Relaxed point defects in CdMg15O16 (R-3m)

Each is one defect in a periodic cell, named by the atoms that it adds and removes. Nearby atoms may have rearranged, and its site needn't be the most stable one. Unless it was free, the lattice is the bulk crystal's, which may come from another functional.

Mg in place of one O atom (Cd16Mg241O255, charge +4), relaxed in r2SCAN:
512
Lattice="-11.9671 0 0 -5.9835 -10.3638 0 -5.9835 3.4546 39.3105" pbc="T T T"
O -14.925 -8.652 1.528
O -11.93 -8.653 1.529
O -8.936 -8.657 1.541
O -5.95 -8.657 1.542
O -13.429 -6.061 1.525
O -10.434 -6.064 1.527
O -7.44 -6.066 1.532
O -4.454 -6.06 1.528
O -11.931 -3.467 1.542
O -8.939 -3.469 1.538
O -5.942 -3.47 1.533
O -2.953 -3.465 1.541
O -10.438 -0.879 1.544
O -7.442 -0.879 1.53
O -4.446 -0.879 1.541
O -1.458 -0.879 1.55
Mg -16.414 -9.511 2.638
Mg -13.425 -9.513 2.634
Mg -10.435 -9.515 2.642
Mg -14.924 -6.924 2.632
Mg -11.932 -6.928 2.632
Mg -8.936 -6.929 2.635
Mg -5.943 -6.927 2.64
Mg -13.428 -4.34 2.634
Mg -10.433 -4.342 2.63
Mg -7.432 -4.34 2.63
Mg -4.448 -4.336 2.638
Mg -8.933 -1.739 2.634
Mg -5.942 -1.744 2.638
Mg -7.442 -9.519 2.653
Mg -11.93 -1.742 2.652
Mg -2.951 -1.741 2.653
O -16.418 -7.786 3.904
O -13.425 -7.789 3.898
O -10.43 -7.795 3.904
O -7.436 -7.801 3.926
O -14.924 -5.2 3.897
O -11.927 -5.21 3.893
O -8.924 -5.211 3.895
O -5.944 -5.199 3.915
O -13.416 -2.604 3.941
O -10.43 -2.607 3.931
O -7.421 -2.61 3.901
O -4.438 -2.604 3.925
O -11.928 -0.024 3.945
O -8.93 -0.011 3.902
O -5.939 -0.017 3.905
O -2.945 -0.02 3.939
Mg -14.913 -8.639 5.045
Mg -13.431 -6.074 5.042
Mg -10.426 -6.079 5.039
Mg -14.926 -3.492 5.048
Mg -11.928 -3.511 5.028
Mg -8.891 -3.497 5.004
Mg -10.406 -0.859 5.04
Mg -7.42 -0.876 5.041
Mg -11.931 -8.651 5.052
Mg -17.898 -8.643 5.056
Mg -8.943 -8.647 5.055
Mg -16.415 -6.058 5.053
Mg -7.434 -6.067 5.057
Mg -5.931 -3.474 5.066
Mg -13.42 -0.881 5.09
Mg -4.455 -0.879 5.058
O -16.398 -9.488 6.315
O -13.407 -9.507 6.312
O -10.443 -9.514 6.327
O -14.922 -6.919 6.313
O -11.928 -6.942 6.314
O -8.933 -6.945 6.327
O -5.95 -6.928 6.342
O -13.432 -4.375 6.29
O -10.408 -4.387 6.274
O -7.443 -4.332 6.342
O -4.449 -4.332 6.336
O -8.88 -1.738 6.284
O -5.915 -1.735 6.346
O -7.436 -9.543 6.408
O -2.913 -1.73 6.396
O -11.905 -1.756 6.452
Mg -10.28 -2.704 7.261
Mg -11.935 -5.263 7.45
Mg -13.449 -2.744 7.424
Mg -8.873 0.015 7.435
Mg -3.031 0.021 7.45
Mg -13.422 -7.778 7.481
Mg -10.449 -7.786 7.483
Mg -7.445 -7.762 7.475
Mg -16.396 -7.745 7.465
Mg -14.936 -5.22 7.485
Mg -8.93 -5.234 7.476
Mg -5.95 -5.191 7.502
Mg -7.401 -2.596 7.486
Mg -4.442 -2.616 7.506
Mg -5.951 -0.003 7.487
Mg -11.859 0.06 7.476
O -11.945 -3.645 8.64
O -11.929 -8.651 8.749
O -8.972 -8.663 8.749
O -14.873 -8.598 8.72
O -13.442 -6.077 8.743
O -10.435 -6.099 8.738
O -14.924 -3.471 8.737
O -10.274 -0.741 8.663
O -17.906 -8.662 8.807
O -16.438 -6.063 8.758
O -7.47 -6.062 8.768
O -5.965 -3.457 8.769
O -9.015 -3.427 8.755
O -7.401 -0.857 8.756
O -4.373 -0.859 8.805
O -13.103 -0.867 9.222
Mg -11.529 -1.969 9.268
Mg -16.262 -9.393 9.817
Mg -13.4 -9.482 9.937
Mg -10.494 -9.485 9.925
Mg -7.549 -9.347 9.864
Mg -14.924 -6.898 9.938
Mg -11.959 -6.935 9.94
Mg -8.974 -6.894 9.947
Mg -13.476 -4.4 9.93
Mg -10.47 -4.438 9.887
Mg -7.477 -4.311 9.946
Mg -8.886 -1.671 9.912
Mg -17.927 -6.894 9.956
Mg -16.458 -4.348 9.958
Mg -14.977 -1.837 9.994
Mg -5.952 -1.737 9.954
O -10.772 -2.273 11.041
O -16.501 -7.852 11.183
O -13.452 -7.79 11.178
O -10.43 -7.807 11.178
O -7.449 -7.795 11.196
O -15 -5.253 11.184
O -11.948 -5.203 11.162
O -6.004 -5.183 11.188
O -9.005 -5.14 11.174
O -13.629 -2.859 11.198
O -7.537 -2.575 11.186
O -4.52 -2.588 11.206
Mg -12.662 -1.301 11.173
O -9.004 0.017 11.169
O -5.935 -0.005 11.19
O -2.625 -0.092 11.301
Mg -14.957 -8.611 12.407
Mg -11.965 -8.632 12.419
Mg -8.979 -8.542 12.448
Mg -13.49 -6.068 12.41
Mg -16.464 -6.016 12.426
Mg -10.495 -6.028 12.409
Mg -7.494 -5.991 12.426
Mg -15.032 -3.514 12.443
Mg -12.063 -3.539 12.39
Mg -8.939 -3.478 12.448
Mg -6.009 -3.464 12.424
Mg -7.464 -0.857 12.417
Mg -17.956 -8.425 12.546
Mg -4.595 -0.918 12.473
Mg -10.296 -0.846 12.504
Mg -13.892 -0.63 13.034
O -12.144 -1.435 13.164
O -14.985 -6.91 13.607
O -11.98 -6.897 13.596
O -17.963 -6.827 13.643
O -9.007 -6.846 13.606
O -16.493 -4.321 13.624
O -13.498 -4.306 13.636
O -7.508 -4.301 13.617
O -10.522 -4.222 13.556
O -8.998 -1.746 13.613
O -6.047 -1.727 13.626
O -4.458 0.845 13.609
O -10.519 0.881 13.554
O -7.502 0.86 13.598
O -15.133 -1.793 13.733
O -13.465 1.065 13.688
Mg -13.49 -7.755 14.863
Mg -16.462 -7.719 14.898
Mg -10.516 -7.721 14.875
Mg -7.521 -7.692 14.924
Mg -15.003 -5.188 14.882
Mg -12.013 -5.166 14.863
Mg -8.994 -5.166 14.879
Mg -6.01 -5.158 14.884
Mg -13.6 -2.654 14.942
Mg -10.436 -2.62 14.912
Mg -7.5 -2.583 14.883
Mg -4.574 -2.607 14.916
Mg -8.982 0.028 14.891
Mg -6.049 0.01 14.888
Mg -11.979 0.103 14.881
Mg -3.172 0.088 15.081
O -13.515 -0.836 15.936
O -17.972 -8.595 16.042
O -14.995 -8.625 16.023
O -12.001 -8.618 16.024
O -13.496 -6.028 16.032
O -10.512 -6 16.018
O -12.008 -3.398 15.97
O -9.001 -3.445 16.037
O -10.529 -0.856 15.957
O -7.53 -0.851 16.038
O -9.032 -8.576 16.073
O -16.484 -6.026 16.051
O -7.514 -6.012 16.051
O -15.022 -3.461 16.075
O -6.031 -3.444 16.051
O -4.575 -0.848 16.089
Mg -17.979 -6.882 17.317
Mg -14.992 -6.889 17.311
Mg -12.01 -6.884 17.299
Mg -9.017 -6.877 17.32
Mg -16.495 -4.311 17.322
Mg -13.513 -4.316 17.317
Mg -10.502 -4.306 17.306
Mg -7.512 -4.303 17.313
Mg -15.024 -1.727 17.337
Mg -12.005 -1.707 17.275
Mg -9.002 -1.713 17.309
Mg -6.034 -1.712 17.326
Mg -13.493 0.907 17.321
Mg -10.505 0.895 17.305
Mg -7.521 0.885 17.309
Mg -4.563 0.904 17.354
O -12.004 -5.154 18.441
O -13.497 -2.568 18.43
O -10.511 -2.57 18.429
O -14.993 0.019 18.44
O -12.005 0.013 18.424
O -9.021 0.015 18.441
O -19.48 -7.75 18.461
O -16.486 -7.757 18.459
O -13.5 -7.755 18.452
O -10.516 -7.742 18.463
O -17.985 -5.166 18.466
O -14.993 -5.169 18.468
O -9.013 -5.162 18.459
O -16.499 -2.578 18.472
O -7.519 -2.574 18.461
O -6.034 0.022 18.471
Mg -17.98 -8.617 19.722
Mg -14.994 -8.62 19.721
Mg -12.009 -8.615 19.73
Mg -9.006 -8.615 19.726
Mg -16.485 -6.032 19.728
Mg -13.498 -6.03 19.723
Mg -10.505 -6.027 19.723
Mg -7.509 -6.028 19.726
Mg -14.995 -3.444 19.728
Mg -11.999 -3.436 19.711
Mg -9.006 -3.44 19.72
Mg -6.017 -3.442 19.729
Mg -4.526 -0.85 19.732
Mg -13.494 -0.848 19.713
Mg -10.505 -0.849 19.71
Mg -7.516 -0.848 19.726
O -17.98 -6.895 20.879
O -14.989 -6.896 20.879
O -12 -6.89 20.875
O -9.005 -6.893 20.876
O -16.485 -4.305 20.882
O -13.491 -4.3 20.87
O -10.503 -4.3 20.869
O -7.51 -4.304 20.878
O -14.987 -1.712 20.87
O -11.998 -1.711 20.863
O -9.009 -1.713 20.87
O -6.016 -1.713 20.881
O -13.491 0.877 20.868
O -10.504 0.875 20.868
O -7.515 0.879 20.876
O -4.518 0.88 20.873
Mg -19.471 -7.759 22.131
Mg -16.481 -7.76 22.132
Mg -13.492 -7.759 22.133
Mg -10.497 -7.758 22.131
Mg -17.976 -5.169 22.134
Mg -14.985 -5.169 22.133
Mg -11.994 -5.167 22.129
Mg -9.001 -5.168 22.131
Mg -16.482 -2.579 22.134
Mg -13.488 -2.577 22.127
Mg -10.498 -2.577 22.126
Mg -7.506 -2.578 22.132
Mg -14.984 0.013 22.129
Mg -11.993 0.013 22.126
Mg -9.004 0.013 22.129
Mg -6.012 0.013 22.133
O -19.47 -6.034 23.297
O -16.478 -6.034 23.297
O -13.486 -6.032 23.295
O -10.495 -6.032 23.294
O -17.974 -3.443 23.297
O -14.981 -3.442 23.294
O -11.99 -3.441 23.291
O -9 -3.442 23.294
O -16.478 -0.852 23.294
O -13.486 -0.852 23.291
O -10.496 -0.852 23.292
O -7.505 -0.852 23.295
O -14.982 1.739 23.293
O -11.991 1.738 23.293
O -9 1.738 23.295
O -6.008 1.739 23.294
Mg -17.97 -6.9 24.538
Mg -14.979 -6.899 24.538
Mg -11.987 -6.898 24.537
Mg -8.995 -6.899 24.537
Mg -16.474 -4.309 24.539
Mg -13.482 -4.308 24.537
Mg -10.491 -4.308 24.536
Mg -7.499 -4.309 24.538
Mg -14.978 -1.718 24.536
Mg -11.986 -1.718 24.535
Mg -8.996 -1.718 24.537
Mg -6.003 -1.718 24.538
Mg -13.482 0.873 24.536
Mg -10.491 0.873 24.537
Mg -7.5 0.873 24.538
Mg -4.507 0.873 24.537
O -19.463 -7.765 25.713
O -16.471 -7.765 25.714
O -13.479 -7.764 25.713
O -10.487 -7.764 25.712
O -17.967 -5.174 25.715
O -14.975 -5.173 25.714
O -11.983 -5.173 25.712
O -8.992 -5.173 25.713
O -16.471 -2.582 25.714
O -13.479 -2.582 25.712
O -10.488 -2.582 25.712
O -7.496 -2.582 25.714
O -14.975 0.008 25.712
O -11.983 0.008 25.712
O -8.992 0.008 25.713
O -6 0.009 25.713
Mg -19.459 -6.039 26.942
Mg -16.467 -6.038 26.942
Mg -13.475 -6.038 26.941
Mg -10.483 -6.038 26.941
Mg -17.963 -3.448 26.942
Mg -14.971 -3.448 26.941
Mg -11.979 -3.447 26.941
Mg -8.988 -3.448 26.942
Mg -16.467 -0.857 26.941
Mg -13.475 -0.857 26.941
Mg -10.483 -0.857 26.941
Mg -7.492 -0.857 26.942
Mg -14.971 1.734 26.941
Mg -11.979 1.734 26.941
Mg -8.988 1.734 26.942
Mg -5.996 1.734 26.941
O -20.952 -6.903 28.131
O -17.96 -6.903 28.131
O -14.968 -6.903 28.131
O -11.976 -6.903 28.13
O -19.456 -4.312 28.131
O -16.464 -4.312 28.131
O -13.472 -4.312 28.13
O -10.48 -4.312 28.131
O -17.96 -1.721 28.131
O -14.968 -1.721 28.13
O -11.976 -1.721 28.13
O -8.985 -1.721 28.131
O -16.464 0.87 28.13
O -13.472 0.869 28.13
O -10.48 0.869 28.131
O -7.489 0.87 28.131
Mg -19.452 -7.768 29.346
Mg -16.46 -7.768 29.347
Mg -13.469 -7.768 29.346
Mg -10.477 -7.768 29.346
Mg -17.956 -5.177 29.347
Mg -14.964 -5.177 29.346
Mg -11.973 -5.177 29.346
Mg -8.981 -5.177 29.346
Mg -16.46 -2.586 29.346
Mg -13.469 -2.586 29.346
Mg -10.477 -2.586 29.347
Mg -7.485 -2.586 29.347
Mg -14.964 0.005 29.346
Mg -11.973 0.005 29.346
Mg -8.981 0.005 29.347
Mg -5.989 0.005 29.346
O -19.448 -6.042 30.549
O -16.456 -6.042 30.549
O -13.465 -6.042 30.549
O -10.473 -6.042 30.549
O -17.952 -3.451 30.549
O -14.961 -3.451 30.549
O -11.969 -3.451 30.549
O -8.977 -3.451 30.549
O -16.456 -0.86 30.548
O -13.465 -0.86 30.548
O -10.473 -0.86 30.549
O -7.481 -0.86 30.549
O -14.96 1.73 30.548
O -11.969 1.73 30.549
O -8.977 1.731 30.549
O -5.985 1.731 30.548
Mg -20.94 -6.907 31.751
Mg -17.948 -6.907 31.751
Mg -14.956 -6.907 31.751
Mg -11.964 -6.907 31.75
Mg -19.444 -4.316 31.751
Mg -16.452 -4.316 31.751
Mg -13.46 -4.317 31.751
Mg -10.469 -4.317 31.751
Mg -17.948 -1.725 31.751
Mg -14.956 -1.725 31.751
Mg -11.964 -1.726 31.751
Mg -8.973 -1.725 31.751
Mg -16.452 0.866 31.75
Mg -13.46 0.865 31.751
Mg -10.469 0.865 31.751
Mg -7.477 0.865 31.751
O -20.936 -5.181 32.966
O -17.944 -5.181 32.966
O -14.953 -5.182 32.966
O -11.961 -5.182 32.966
O -19.44 -2.59 32.966
O -16.449 -2.591 32.966
O -13.457 -2.591 32.967
O -10.465 -2.591 32.966
O -17.944 0.001 32.966
O -14.953 0.001 32.966
O -11.961 0.001 32.967
O -8.969 0.001 32.966
O -16.449 2.591 32.966
O -13.457 2.591 32.966
O -10.465 2.591 32.966
O -7.473 2.591 32.966
Mg -19.437 -6.046 34.155
Mg -16.445 -6.046 34.156
Mg -13.454 -6.047 34.156
Mg -10.462 -6.046 34.156
Mg -17.942 -3.455 34.155
Mg -14.95 -3.456 34.156
Mg -11.958 -3.456 34.155
Mg -8.966 -3.455 34.155
Mg -16.446 -0.864 34.155
Mg -13.454 -0.864 34.156
Mg -10.462 -0.864 34.156
Mg -7.47 -0.864 34.155
Mg -14.95 1.727 34.155
Mg -11.958 1.727 34.156
Mg -8.966 1.727 34.156
Mg -5.975 1.727 34.156
O -20.93 -6.912 35.383
O -17.937 -6.911 35.383
O -14.945 -6.911 35.384
O -11.954 -6.912 35.384
O -19.434 -4.32 35.382
O -16.441 -4.321 35.383
O -13.45 -4.321 35.383
O -10.459 -4.321 35.383
O -17.938 -1.729 35.383
O -14.946 -1.729 35.383
O -11.954 -1.729 35.383
O -8.962 -1.729 35.383
O -16.442 0.862 35.383
O -13.45 0.862 35.383
O -10.458 0.862 35.383
O -7.466 0.862 35.384
Mg -20.926 -5.185 36.561
Mg -17.934 -5.185 36.561
Mg -14.942 -5.186 36.563
Mg -11.951 -5.186 36.563
Mg -19.43 -2.594 36.561
Mg -16.438 -2.595 36.562
Mg -13.447 -2.595 36.561
Mg -10.455 -2.594 36.561
Mg -17.934 -0.002 36.563
Mg -14.943 -0.003 36.562
Mg -11.95 -0.003 36.561
Mg -8.958 -0.003 36.562
Mg -16.439 2.588 36.563
Mg -13.446 2.588 36.562
Mg -10.454 2.588 36.563
Mg -7.463 2.588 36.564
O -19.427 -6.051 37.75
O -20.924 -3.459 37.749
O -17.931 -3.459 37.749
O -22.42 -6.051 37.752
O -16.434 -6.051 37.752
O -13.443 -6.051 37.754
O -14.939 -3.46 37.751
O -11.949 -3.46 37.75
O -19.427 -0.866 37.752
O -16.435 -0.867 37.752
O -13.444 -0.868 37.75
O -10.452 -0.867 37.75
O -17.932 1.723 37.755
O -14.941 1.722 37.752
O -11.947 1.722 37.752
O -8.955 1.723 37.754
Cd -22.415 -4.328 39.261
Cd -19.421 -4.328 39.258
Cd -16.428 -4.329 39.261
Cd -13.437 -4.33 39.265
Cd -20.918 -1.735 39.261
Cd -17.925 -1.735 39.261
Cd -14.932 -1.737 39.261
Cd -11.941 -1.737 39.26
Cd -19.421 0.857 39.269
Cd -16.43 0.856 39.267
Cd -13.436 0.854 39.262
Cd -10.443 0.856 39.265
Cd -17.926 3.445 39.269
Cd -14.934 3.445 39.262
Cd -11.939 3.445 39.263
Cd -8.948 3.445 39.269
